Relaxed structures from a DFT study of Si at the Σ9 (114)[1-10] symmetric tilt grain boundary in fcc Ir

They can include metastable forms and reference structures, such as a clean host or a free molecule. Learned potentials proposed many of the starting structures, and made any amorphous part.

A periodic cell (200 Ir and 1 Si atoms), relaxed in r2SCAN with the first 36 atoms held:
201
Lattice="10.8752 0 0 5.4376 11.5349 0 0 0 23.2829" pbc="T T T"
Ir 4.758 9.458 0.509
Ir 7.477 9.458 0.509
Ir 10.196 9.458 0.509
Ir 12.914 9.458 0.509
Ir 3.399 4.571 0.567
Ir 6.117 4.571 0.567
Ir 8.836 4.571 0.567
Ir 11.555 4.571 0.567
Ir 0.68 0.226 0.78
Ir 3.399 0.226 0.78
Ir 6.117 0.226 0.78
Ir 8.836 0.226 0.78
Ir 6.117 7.232 1.702
Ir 8.836 7.232 1.702
Ir 11.555 7.232 1.702
Ir 14.274 7.232 1.702
Ir 2.039 2.496 1.785
Ir 4.758 2.496 1.785
Ir 7.477 2.496 1.785
Ir 10.196 2.496 1.785
Ir 4.758 4.405 21.476
Ir 7.477 4.405 21.476
Ir 10.196 4.405 21.476
Ir 12.914 4.405 21.476
Ir 6.117 8.802 21.663
Ir 8.836 8.802 21.663
Ir 11.555 8.802 21.663
Ir 14.274 8.802 21.663
Ir 2.039 1.825 22.407
Ir 4.758 1.825 22.407
Ir 7.477 1.825 22.407
Ir 10.196 1.825 22.407
Ir 4.758 6.691 22.827
Ir 7.477 6.691 22.827
Ir 10.196 6.691 22.827
Ir 12.914 6.691 22.827
Ir 6.118 9.681 2.715
Ir 8.838 9.681 2.714
Ir 11.556 9.677 2.713
Ir 14.273 9.681 2.714
Ir 4.758 5.183 2.876
Ir 7.478 5.183 2.876
Ir 10.196 5.178 2.873
Ir 12.915 5.178 2.873
Ir 0.679 0.71 3.374
Ir 3.398 0.708 3.374
Ir 6.117 0.708 3.373
Ir 8.835 0.707 3.374
Ir 10.196 7.749 3.955
Ir 12.915 7.75 3.955
Ir 4.758 7.756 3.957
Ir 7.477 7.756 3.956
Ir 3.4 3.261 4.174
Ir 6.118 3.262 4.171
Ir 8.836 3.261 4.175
Ir 11.556 3.263 4.174
Ir 7.479 10.368 4.866
Ir 10.209 10.361 4.857
Ir 12.903 10.361 4.857
Ir 15.633 10.368 4.865
Ir 3.398 5.822 5.195
Ir 6.117 5.824 5.194
Ir 8.837 5.821 5.195
Ir 11.555 5.822 5.194
Ir 4.762 1.348 5.611
Ir 7.476 1.349 5.611
Ir 2.04 1.356 5.611
Ir 10.197 1.355 5.611
Ir 6.118 8.424 6.201
Ir 8.838 8.427 6.199
Ir 11.556 8.425 6.199
Ir 14.274 8.427 6.198
Ir 2.038 3.878 6.459
Ir 4.76 3.87 6.454
Ir 7.474 3.87 6.454
Ir 10.196 3.878 6.459
Ir 6.119 10.949 7.092
Ir 8.864 10.956 7.06
Ir 11.556 10.95 7.121
Ir 14.248 10.956 7.06
Ir 4.757 6.494 7.469
Ir 7.479 6.494 7.469
Ir 10.197 6.503 7.474
Ir 12.914 6.503 7.474
Ir 3.411 1.937 7.884
Ir 6.118 1.927 7.91
Ir 8.824 1.937 7.884
Ir 11.556 1.953 7.878
Ir 4.753 9.02 8.498
Ir 7.482 9.02 8.499
Ir 10.196 9.032 8.502
Ir 12.915 9.032 8.502
Ir 3.401 4.568 8.628
Ir 6.117 4.56 8.635
Ir 8.834 4.567 8.628
Ir 11.555 4.575 8.645
Ir 2.124 0.003 9.325
Ir 10.117 0.004 9.324
Ir 4.766 0.065 9.439
Ir 7.475 0.065 9.439
Ir 3.393 7.098 9.8
Ir 6.117 7.077 9.783
Ir 8.843 7.098 9.799
Ir 11.556 7.121 9.81
Ir 2.062 2.733 10.027
Ir 4.756 2.723 10.021
Ir 7.48 2.723 10.021
Ir 10.173 2.732 10.026
Ir 6.12 9.573 10.811
Ir 8.865 9.641 10.789
Ir 14.25 9.642 10.788
Ir 11.557 9.687 10.772
Si 0.682 0.714 10.914
Ir 3.408 4.849 11.187
Ir 8.828 4.85 11.187
Ir 6.118 4.854 11.193
Ir 11.555 4.894 11.202
Ir 3.43 2.146 12.19
Ir 6.118 2.088 12.169
Ir 8.805 2.146 12.19
Ir 4.767 7.041 12.164
Ir 7.469 7.044 12.163
Ir 10.188 6.991 12.198
Ir 12.923 6.99 12.198
Ir 11.555 2.436 12.32
Ir 10.203 11.324 12.396
Ir 12.912 11.323 12.397
Ir 7.559 11.26 12.529
Ir 15.555 11.261 12.529
Ir 4.763 4.332 13.362
Ir 7.474 4.332 13.362
Ir 10.162 4.405 13.387
Ir 12.949 4.404 13.387
Ir 6.118 9.025 13.533
Ir 8.841 9.021 13.507
Ir 14.271 9.022 13.504
Ir 11.556 9.06 13.46
Ir 2.056 1.857 14.393
Ir 4.761 1.856 14.386
Ir 7.473 1.856 14.386
Ir 10.178 1.856 14.394
Ir 3.417 6.405 14.53
Ir 6.117 6.377 14.521
Ir 8.818 6.405 14.53
Ir 11.556 6.402 14.534
Ir 10.202 10.842 15.036
Ir 12.91 10.842 15.036
Ir 7.479 10.849 15.088
Ir 15.633 10.849 15.087
Ir 3.406 3.791 15.624
Ir 6.117 3.787 15.618
Ir 8.828 3.792 15.624
Ir 11.555 3.79 15.62
Ir 10.195 8.292 15.842
Ir 12.915 8.293 15.842
Ir 4.763 8.297 15.857
Ir 7.472 8.297 15.857
Ir 0.679 1.18 16.562
Ir 3.407 1.178 16.558
Ir 6.117 1.169 16.557
Ir 8.828 1.179 16.559
Ir 10.194 5.717 16.849
Ir 12.917 5.716 16.849
Ir 4.761 5.717 16.852
Ir 7.475 5.717 16.851
Ir 6.118 10.191 17.307
Ir 8.838 10.19 17.289
Ir 11.555 10.183 17.28
Ir 14.272 10.19 17.288
Ir 2.041 3.11 17.866
Ir 4.761 3.107 17.866
Ir 7.474 3.107 17.866
Ir 10.194 3.11 17.866
Ir 6.117 7.657 18.119
Ir 8.838 7.655 18.115
Ir 11.555 7.654 18.112
Ir 14.271 7.655 18.115
Ir 2.041 0.577 18.797
Ir 4.76 0.573 18.801
Ir 7.474 0.573 18.801
Ir 10.194 0.577 18.798
Ir 3.401 5.028 19.134
Ir 6.117 5.028 19.14
Ir 8.834 5.028 19.135
Ir 11.555 5.028 19.131
Ir 4.754 9.591 19.558
Ir 7.481 9.59 19.559
Ir 10.198 9.588 19.555
Ir 12.912 9.588 19.555
Ir 3.397 2.498 20.168
Ir 6.116 2.497 20.172
Ir 8.835 2.499 20.168
Ir 11.554 2.497 20.168
Ir 4.756 6.962 20.285
Ir 7.477 6.963 20.285
Ir 10.196 6.958 20.287
Ir 12.913 6.957 20.287
Ir 6.118 11.441 21.099
Ir 8.837 11.44 21.095
Ir 11.555 11.438 21.095
Ir 14.274 11.44 21.095

A slab (200 Ir and 1 Si atoms), relaxed in r2SCAN with the first 36 atoms held:
201
Lattice="10.8752 0 0 5.4376 11.5349 0 0 0 35.73" pbc="T T F"
Ir 2.04 4.224 15.573
Ir 4.759 4.224 15.573
Ir 7.477 4.224 15.573
Ir 10.196 4.224 15.573
Ir 6.118 8.422 16.151
Ir 8.837 8.422 16.151
Ir 11.555 8.422 16.151
Ir 14.274 8.422 16.151
Ir 2.04 1.862 16.715
Ir 4.759 1.862 16.715
Ir 7.477 1.862 16.715
Ir 10.196 1.862 16.715
Ir 4.759 6.303 17.214
Ir 7.477 6.303 17.214
Ir 10.196 6.303 17.214
Ir 12.915 6.303 17.214
Ir 4.759 9.906 17.844
Ir 7.477 9.906 17.844
Ir 10.196 9.906 17.844
Ir 12.915 9.906 17.844
Ir 3.399 4.138 17.882
Ir 6.118 4.138 17.882
Ir 8.837 4.138 17.882
Ir 11.555 4.138 17.882
Ir 0.68 0.536 18.513
Ir 3.399 0.536 18.513
Ir 6.118 0.536 18.513
Ir 8.837 0.536 18.513
Ir 6.118 7.629 19.012
Ir 8.837 7.629 19.012
Ir 11.555 7.629 19.012
Ir 14.274 7.629 19.012
Ir 2.04 2.655 19.575
Ir 4.759 2.655 19.575
Ir 7.477 2.655 19.575
Ir 10.196 2.655 19.575
Ir 3.404 1.839 6.496
Ir 6.122 1.839 6.496
Ir 8.836 1.84 6.496
Ir 11.554 1.84 6.496
Ir 7.48 11.06 7.012
Ir 10.197 11.051 7.01
Ir 12.917 11.083 7.004
Ir 15.638 11.051 7.01
Si 12.917 7.018 7.118
Ir 2.042 4.025 7.551
Ir 4.786 3.992 7.591
Ir 7.479 4.011 7.604
Ir 10.172 3.992 7.591
Ir 11.53 8.819 7.94
Ir 14.303 8.821 7.94
Ir 6.127 8.869 7.996
Ir 8.83 8.869 7.995
Ir 2.041 1.571 8.66
Ir 4.758 1.551 8.667
Ir 7.478 1.552 8.669
Ir 10.199 1.55 8.667
Ir 3.456 6.047 8.746
Ir 11.504 6.047 8.747
Ir 6.128 6.056 8.796
Ir 8.832 6.056 8.796
Ir 7.479 10.562 9.508
Ir 10.203 10.567 9.512
Ir 12.916 10.556 9.493
Ir 15.629 10.567 9.512
Ir 3.4 3.529 9.843
Ir 11.556 3.529 9.842
Ir 6.118 3.511 9.858
Ir 8.839 3.511 9.858
Ir 4.767 7.968 10.175
Ir 7.478 7.961 10.158
Ir 10.189 7.968 10.176
Ir 12.916 7.98 10.198
Ir 0.685 0.904 10.875
Ir 3.396 0.904 10.875
Ir 6.119 0.9 10.874
Ir 8.838 0.899 10.874
Ir 4.769 5.458 11.123
Ir 7.478 5.463 11.103
Ir 10.187 5.457 11.123
Ir 12.915 5.457 11.104
Ir 6.117 9.915 11.715
Ir 8.839 9.914 11.715
Ir 11.559 9.911 11.711
Ir 14.271 9.911 11.71
Ir 2.041 2.856 12.097
Ir 4.761 2.858 12.104
Ir 7.478 2.854 12.107
Ir 10.195 2.858 12.104
Ir 6.119 7.394 12.471
Ir 8.838 7.394 12.471
Ir 11.557 7.388 12.467
Ir 14.275 7.388 12.467
Ir 2.041 0.292 13.167
Ir 4.759 0.289 13.164
Ir 7.478 0.289 13.166
Ir 10.198 0.289 13.164
Ir 3.4 4.799 13.342
Ir 6.124 4.798 13.349
Ir 8.831 4.798 13.349
Ir 11.555 4.799 13.342
Ir 4.76 9.324 14.004
Ir 7.478 9.328 14.005
Ir 10.195 9.324 14.005
Ir 12.915 9.325 14.005
Ir 3.399 2.232 14.398
Ir 6.117 2.225 14.4
Ir 8.839 2.226 14.399
Ir 11.557 2.232 14.398
Ir 4.761 6.699 14.643
Ir 7.478 6.701 14.643
Ir 10.194 6.699 14.643
Ir 12.915 6.699 14.642
Ir 6.118 11.21 15.564
Ir 8.836 11.21 15.563
Ir 11.555 11.207 15.565
Ir 14.275 11.207 15.565
Ir 4.758 5.439 20.159
Ir 7.477 5.439 20.158
Ir 10.196 5.44 20.159
Ir 12.914 5.44 20.16
Ir 6.118 9.987 20.154
Ir 8.836 9.987 20.154
Ir 11.555 9.987 20.154
Ir 14.274 9.987 20.153
Ir 0.68 0.93 21.084
Ir 3.399 0.93 21.084
Ir 6.118 0.93 21.084
Ir 8.837 0.93 21.084
Ir 4.759 7.994 21.326
Ir 7.478 7.993 21.326
Ir 10.196 7.993 21.325
Ir 12.915 7.993 21.326
Ir 3.4 3.555 21.721
Ir 6.118 3.555 21.722
Ir 8.837 3.555 21.721
Ir 11.556 3.555 21.721
Ir 7.477 10.567 22.386
Ir 10.196 10.567 22.386
Ir 12.915 10.567 22.386
Ir 15.634 10.567 22.386
Ir 3.4 6.055 22.558
Ir 6.119 6.055 22.558
Ir 8.837 6.055 22.558
Ir 11.556 6.055 22.558
Ir 2.04 1.622 23.257
Ir 4.759 1.622 23.257
Ir 7.478 1.622 23.257
Ir 10.197 1.622 23.257
Ir 6.119 8.621 23.617
Ir 8.838 8.622 23.617
Ir 11.556 8.622 23.617
Ir 14.275 8.622 23.617
Ir 2.04 4.146 24.003
Ir 4.759 4.146 24.003
Ir 7.478 4.146 24.003
Ir 10.197 4.146 24.003
Ir 6.118 11.228 24.631
Ir 8.837 11.228 24.631
Ir 11.556 11.228 24.631
Ir 14.274 11.228 24.631
Ir 4.76 6.669 24.851
Ir 7.478 6.669 24.851
Ir 10.197 6.669 24.851
Ir 12.916 6.669 24.851
Ir 3.399 2.19 25.563
Ir 6.118 2.19 25.563
Ir 8.837 2.19 25.563
Ir 11.556 2.19 25.563
Ir 4.759 9.274 25.867
Ir 7.478 9.274 25.867
Ir 10.197 9.274 25.867
Ir 12.916 9.274 25.867
Ir 3.401 4.787 26.209
Ir 6.119 4.787 26.209
Ir 8.838 4.787 26.209
Ir 11.557 4.787 26.209
Ir 2.042 0.291 26.945
Ir 4.761 0.291 26.945
Ir 7.479 0.291 26.945
Ir 10.198 0.291 26.945
Ir 6.119 7.314 27.063
Ir 8.837 7.314 27.063
Ir 11.556 7.314 27.063
Ir 14.275 7.314 27.063
Ir 2.041 3.094 27.728
Ir 4.76 3.094 27.728
Ir 7.479 3.094 27.728
Ir 10.198 3.094 27.728
Ir 6.12 9.777 28.118
Ir 8.838 9.777 28.118
Ir 11.557 9.777 28.118
Ir 14.276 9.777 28.118
Ir 3.401 5.279 28.71
Ir 6.12 5.279 28.71
Ir 8.839 5.279 28.71
Ir 11.558 5.279 28.71
Ir 4.76 7.609 29.226
Ir 7.479 7.609 29.226
Ir 10.198 7.609 29.226
Ir 12.916 7.609 29.226

A slab (200 Ir and 1 Si atoms), relaxed in r2SCAN with the first 36 atoms held:
201
Lattice="10.8752 0 0 5.4376 11.5349 0 0 0 35.73" pbc="T T F"
Ir 2.04 4.224 15.573
Ir 4.759 4.224 15.573
Ir 7.477 4.224 15.573
Ir 10.196 4.224 15.573
Ir 6.118 8.422 16.151
Ir 8.837 8.422 16.151
Ir 11.555 8.422 16.151
Ir 14.274 8.422 16.151
Ir 2.04 1.862 16.715
Ir 4.759 1.862 16.715
Ir 7.477 1.862 16.715
Ir 10.196 1.862 16.715
Ir 4.759 6.303 17.214
Ir 7.477 6.303 17.214
Ir 10.196 6.303 17.214
Ir 12.915 6.303 17.214
Ir 4.759 9.906 17.844
Ir 7.477 9.906 17.844
Ir 10.196 9.906 17.844
Ir 12.915 9.906 17.844
Ir 3.399 4.138 17.882
Ir 6.118 4.138 17.882
Ir 8.837 4.138 17.882
Ir 11.555 4.138 17.882
Ir 0.68 0.536 18.513
Ir 3.399 0.536 18.513
Ir 6.118 0.536 18.513
Ir 8.837 0.536 18.513
Ir 6.118 7.629 19.012
Ir 8.837 7.629 19.012
Ir 11.555 7.629 19.012
Ir 14.274 7.629 19.012
Ir 2.04 2.655 19.575
Ir 4.759 2.655 19.575
Ir 7.477 2.655 19.575
Ir 10.196 2.655 19.575
Si 2.042 3.377 5.401
Ir 3.433 1.772 6.448
Ir 11.524 1.773 6.448
Ir 6.133 1.823 6.497
Ir 8.823 1.823 6.497
Ir 7.479 11.035 7.026
Ir 10.217 11.004 7.002
Ir 12.917 11.029 7.024
Ir 15.618 11.004 7.002
Ir 4.791 4.023 7.613
Ir 7.479 4.005 7.604
Ir 10.166 4.024 7.613
Ir 2.041 4.132 7.588
Ir 6.114 8.859 8
Ir 8.844 8.858 8
Ir 11.557 8.851 8.005
Ir 14.275 8.851 8.006
Ir 2.04 1.542 8.659
Ir 7.478 1.545 8.663
Ir 4.747 1.551 8.655
Ir 10.208 1.551 8.655
Ir 3.41 6.082 8.781
Ir 6.124 6.066 8.787
Ir 8.835 6.066 8.787
Ir 11.549 6.082 8.782
Ir 7.479 10.55 9.524
Ir 10.199 10.555 9.517
Ir 12.916 10.557 9.524
Ir 15.634 10.555 9.517
Ir 3.399 3.495 9.847
Ir 11.558 3.495 9.847
Ir 6.11 3.506 9.853
Ir 8.845 3.506 9.852
Ir 4.762 7.962 10.178
Ir 7.477 7.965 10.167
Ir 10.192 7.962 10.177
Ir 12.915 7.963 10.177
Ir 0.678 0.905 10.871
Ir 3.403 0.905 10.871
Ir 6.122 0.898 10.878
Ir 8.835 0.898 10.878
Ir 4.755 5.462 11.091
Ir 7.477 5.457 11.092
Ir 10.2 5.462 11.091
Ir 12.915 5.454 11.091
Ir 6.119 9.919 11.727
Ir 8.837 9.919 11.727
Ir 11.555 9.913 11.723
Ir 14.276 9.913 11.723
Ir 2.04 2.857 12.105
Ir 4.766 2.853 12.113
Ir 7.478 2.861 12.098
Ir 10.19 2.853 12.113
Ir 6.119 7.39 12.472
Ir 8.837 7.39 12.472
Ir 11.556 7.388 12.473
Ir 14.275 7.388 12.473
Ir 2.041 0.292 13.168
Ir 4.756 0.29 13.166
Ir 7.478 0.291 13.167
Ir 10.201 0.29 13.166
Ir 3.4 4.799 13.338
Ir 6.118 4.801 13.337
Ir 8.836 4.801 13.337
Ir 11.555 4.799 13.338
Ir 4.759 9.323 14.006
Ir 7.478 9.322 14.005
Ir 10.197 9.323 14.006
Ir 12.916 9.325 14.007
Ir 3.398 2.228 14.401
Ir 6.116 2.229 14.399
Ir 8.84 2.229 14.399
Ir 11.558 2.228 14.401
Ir 4.76 6.698 14.643
Ir 7.477 6.697 14.643
Ir 10.195 6.698 14.643
Ir 12.915 6.699 14.642
Ir 6.116 11.207 15.566
Ir 8.837 11.207 15.565
Ir 11.557 11.212 15.559
Ir 14.272 11.212 15.56
Ir 4.758 5.439 20.162
Ir 7.477 5.44 20.162
Ir 10.195 5.439 20.162
Ir 12.914 5.439 20.162
Ir 6.117 9.987 20.154
Ir 8.836 9.987 20.154
Ir 11.555 9.986 20.154
Ir 14.274 9.986 20.154
Ir 0.68 0.93 21.085
Ir 3.399 0.93 21.085
Ir 6.118 0.93 21.084
Ir 8.837 0.93 21.084
Ir 4.759 7.992 21.326
Ir 7.478 7.993 21.326
Ir 10.196 7.992 21.326
Ir 12.915 7.992 21.326
Ir 3.4 3.554 21.722
Ir 6.118 3.554 21.722
Ir 8.837 3.554 21.722
Ir 11.556 3.554 21.722
Ir 7.477 10.566 22.386
Ir 10.196 10.566 22.386
Ir 12.915 10.567 22.387
Ir 15.634 10.566 22.386
Ir 3.4 6.055 22.56
Ir 6.119 6.055 22.56
Ir 8.838 6.055 22.56
Ir 11.556 6.055 22.56
Ir 2.04 1.621 23.258
Ir 4.759 1.621 23.257
Ir 7.478 1.621 23.257
Ir 10.197 1.621 23.257
Ir 6.119 8.621 23.618
Ir 8.837 8.621 23.618
Ir 11.556 8.621 23.618
Ir 14.275 8.621 23.618
Ir 2.04 4.145 24.004
Ir 4.759 4.145 24.004
Ir 7.478 4.145 24.004
Ir 10.197 4.145 24.004
Ir 6.118 11.227 24.631
Ir 8.837 11.227 24.631
Ir 11.556 11.227 24.632
Ir 14.275 11.227 24.632
Ir 4.76 6.668 24.852
Ir 7.478 6.668 24.852
Ir 10.197 6.668 24.852
Ir 12.916 6.668 24.852
Ir 3.399 2.189 25.563
Ir 6.118 2.189 25.563
Ir 8.837 2.189 25.563
Ir 11.556 2.189 25.563
Ir 4.759 9.273 25.867
Ir 7.478 9.273 25.867
Ir 10.197 9.273 25.867
Ir 12.916 9.273 25.867
Ir 3.401 4.786 26.209
Ir 6.12 4.786 26.209
Ir 8.838 4.786 26.209
Ir 11.557 4.786 26.209
Ir 2.042 0.29 26.945
Ir 4.761 0.29 26.945
Ir 7.48 0.29 26.945
Ir 10.198 0.29 26.946
Ir 6.119 7.313 27.064
Ir 8.837 7.313 27.064
Ir 11.556 7.313 27.064
Ir 14.275 7.313 27.064
Ir 2.041 3.092 27.729
Ir 4.76 3.092 27.729
Ir 7.479 3.092 27.729
Ir 10.197 3.092 27.729
Ir 6.12 9.776 28.118
Ir 8.838 9.776 28.118
Ir 11.557 9.776 28.118
Ir 14.276 9.776 28.118
Ir 3.401 5.278 28.71
Ir 6.12 5.278 28.71
Ir 8.839 5.278 28.71
Ir 11.558 5.278 28.71
Ir 4.76 7.607 29.226
Ir 7.479 7.608 29.226
Ir 10.198 7.608 29.226
Ir 12.916 7.608 29.226

A slab (199 Ir and 1 Si atoms), relaxed in r2SCAN with the first 36 atoms held:
200
Lattice="10.8752 0 0 5.4376 11.5349 0 0 0 35.73" pbc="T T F"
Ir 2.04 4.224 15.573
Ir 4.759 4.224 15.573
Ir 7.477 4.224 15.573
Ir 10.196 4.224 15.573
Ir 6.118 8.422 16.151
Ir 8.837 8.422 16.151
Ir 11.555 8.422 16.151
Ir 14.274 8.422 16.151
Ir 2.04 1.862 16.715
Ir 4.759 1.862 16.715
Ir 7.477 1.862 16.715
Ir 10.196 1.862 16.715
Ir 4.759 6.303 17.214
Ir 7.477 6.303 17.214
Ir 10.196 6.303 17.214
Ir 12.915 6.303 17.214
Ir 4.759 9.906 17.844
Ir 7.477 9.906 17.844
Ir 10.196 9.906 17.844
Ir 12.915 9.906 17.844
Ir 3.399 4.138 17.882
Ir 6.118 4.138 17.882
Ir 8.837 4.138 17.882
Ir 11.555 4.138 17.882
Ir 0.68 0.536 18.513
Ir 3.399 0.536 18.513
Ir 6.118 0.536 18.513
Ir 8.837 0.536 18.513
Ir 6.118 7.629 19.012
Ir 8.837 7.629 19.012
Ir 11.555 7.629 19.012
Ir 14.274 7.629 19.012
Ir 2.04 2.655 19.575
Ir 4.759 2.655 19.575
Ir 7.477 2.655 19.575
Ir 10.196 2.655 19.575
Ir 3.443 1.81 6.478
Ir 6.118 1.842 6.504
Ir 8.792 1.811 6.478
Si 11.556 2.107 6.617
Ir 7.472 11 7.03
Ir 10.182 11.034 7.011
Ir 12.927 11.033 7.011
Ir 15.637 10.999 7.03
Ir 2.046 4.037 7.616
Ir 4.743 4.01 7.608
Ir 7.494 4.009 7.608
Ir 10.191 4.036 7.616
Ir 6.118 8.841 8.004
Ir 11.555 8.844 8.007
Ir 8.829 8.886 7.988
Ir 14.281 8.885 7.988
Ir 2.01 1.54 8.639
Ir 10.226 1.54 8.638
Ir 4.729 1.543 8.659
Ir 7.506 1.544 8.659
Ir 3.408 6.074 8.786
Ir 6.12 6.058 8.776
Ir 8.831 6.075 8.786
Ir 11.557 6.069 8.771
Ir 7.475 10.557 9.535
Ir 10.196 10.554 9.519
Ir 12.915 10.555 9.519
Ir 15.638 10.556 9.535
Ir 6.118 3.5 9.844
Ir 3.394 3.498 9.856
Ir 8.842 3.498 9.856
Ir 11.556 3.506 9.854
Ir 4.758 7.95 10.166
Ir 7.477 7.949 10.166
Ir 10.194 7.96 10.163
Ir 12.916 7.96 10.164
Ir 0.68 0.911 10.87
Ir 3.414 0.895 10.893
Ir 6.118 0.901 10.861
Ir 8.823 0.895 10.892
Ir 4.757 5.454 11.092
Ir 7.478 5.454 11.091
Ir 10.198 5.464 11.095
Ir 12.912 5.464 11.095
Ir 6.118 9.917 11.728
Ir 8.834 9.911 11.727
Ir 11.555 9.914 11.724
Ir 14.277 9.91 11.726
Ir 2.042 2.855 12.108
Ir 4.762 2.859 12.103
Ir 7.475 2.859 12.103
Ir 10.194 2.855 12.108
Ir 6.118 7.391 12.467
Ir 8.838 7.388 12.47
Ir 11.556 7.39 12.473
Ir 14.274 7.388 12.47
Ir 2.036 0.291 13.165
Ir 4.752 0.291 13.157
Ir 7.485 0.292 13.157
Ir 10.2 0.292 13.165
Ir 3.4 4.8 13.338
Ir 6.118 4.801 13.339
Ir 8.835 4.8 13.338
Ir 11.555 4.797 13.34
Ir 4.758 9.325 14.007
Ir 7.478 9.325 14.007
Ir 10.197 9.323 14.005
Ir 12.915 9.324 14.006
Ir 3.399 2.228 14.403
Ir 6.118 2.228 14.397
Ir 8.837 2.228 14.403
Ir 11.555 2.226 14.403
Ir 4.758 6.698 14.643
Ir 7.477 6.698 14.642
Ir 10.196 6.699 14.642
Ir 12.914 6.699 14.642
Ir 11.554 11.227 15.525
Ir 6.117 11.211 15.571
Ir 8.839 11.202 15.581
Ir 14.27 11.202 15.581
Ir 4.758 5.44 20.16
Ir 7.477 5.439 20.16
Ir 10.195 5.439 20.161
Ir 12.914 5.439 20.161
Ir 6.117 9.986 20.154
Ir 8.836 9.987 20.154
Ir 11.555 9.986 20.153
Ir 14.274 9.987 20.154
Ir 0.681 0.93 21.085
Ir 3.399 0.93 21.085
Ir 6.118 0.93 21.085
Ir 8.837 0.93 21.085
Ir 4.759 7.992 21.326
Ir 7.478 7.992 21.326
Ir 10.197 7.992 21.326
Ir 12.915 7.992 21.326
Ir 3.4 3.554 21.722
Ir 6.119 3.554 21.722
Ir 8.837 3.554 21.722
Ir 11.556 3.555 21.721
Ir 7.478 10.566 22.386
Ir 10.196 10.566 22.387
Ir 12.915 10.566 22.387
Ir 15.633 10.566 22.386
Ir 3.4 6.054 22.56
Ir 6.119 6.055 22.56
Ir 8.838 6.054 22.56
Ir 11.556 6.055 22.56
Ir 2.041 1.62 23.258
Ir 4.759 1.62 23.258
Ir 7.478 1.62 23.258
Ir 10.197 1.62 23.258
Ir 6.119 8.621 23.618
Ir 8.838 8.62 23.618
Ir 11.556 8.621 23.618
Ir 14.275 8.62 23.618
Ir 2.04 4.145 24.004
Ir 4.759 4.145 24.004
Ir 7.478 4.145 24.004
Ir 10.197 4.145 24.004
Ir 6.118 11.227 24.631
Ir 8.837 11.227 24.632
Ir 11.556 11.227 24.632
Ir 14.275 11.227 24.632
Ir 4.76 6.667 24.853
Ir 7.478 6.667 24.853
Ir 10.197 6.667 24.853
Ir 12.916 6.667 24.853
Ir 3.399 2.188 25.564
Ir 6.118 2.188 25.564
Ir 8.837 2.188 25.564
Ir 11.556 2.188 25.564
Ir 4.759 9.272 25.868
Ir 7.478 9.272 25.868
Ir 10.197 9.272 25.868
Ir 12.916 9.272 25.868
Ir 3.401 4.786 26.21
Ir 6.12 4.785 26.21
Ir 8.838 4.786 26.21
Ir 11.557 4.785 26.21
Ir 2.042 0.289 26.946
Ir 4.761 0.289 26.946
Ir 7.48 0.289 26.946
Ir 10.198 0.289 26.946
Ir 6.119 7.312 27.064
Ir 8.838 7.312 27.064
Ir 11.556 7.312 27.064
Ir 14.275 7.312 27.064
Ir 2.041 3.092 27.73
Ir 4.76 3.092 27.729
Ir 7.479 3.092 27.729
Ir 10.198 3.092 27.729
Ir 6.12 9.775 28.119
Ir 8.838 9.775 28.119
Ir 11.557 9.775 28.119
Ir 14.276 9.775 28.119
Ir 3.402 5.277 28.711
Ir 6.12 5.276 28.711
Ir 8.839 5.277 28.711
Ir 11.558 5.276 28.711
Ir 4.76 7.606 29.228
Ir 7.479 7.607 29.228
Ir 10.198 7.607 29.227
Ir 12.917 7.606 29.228
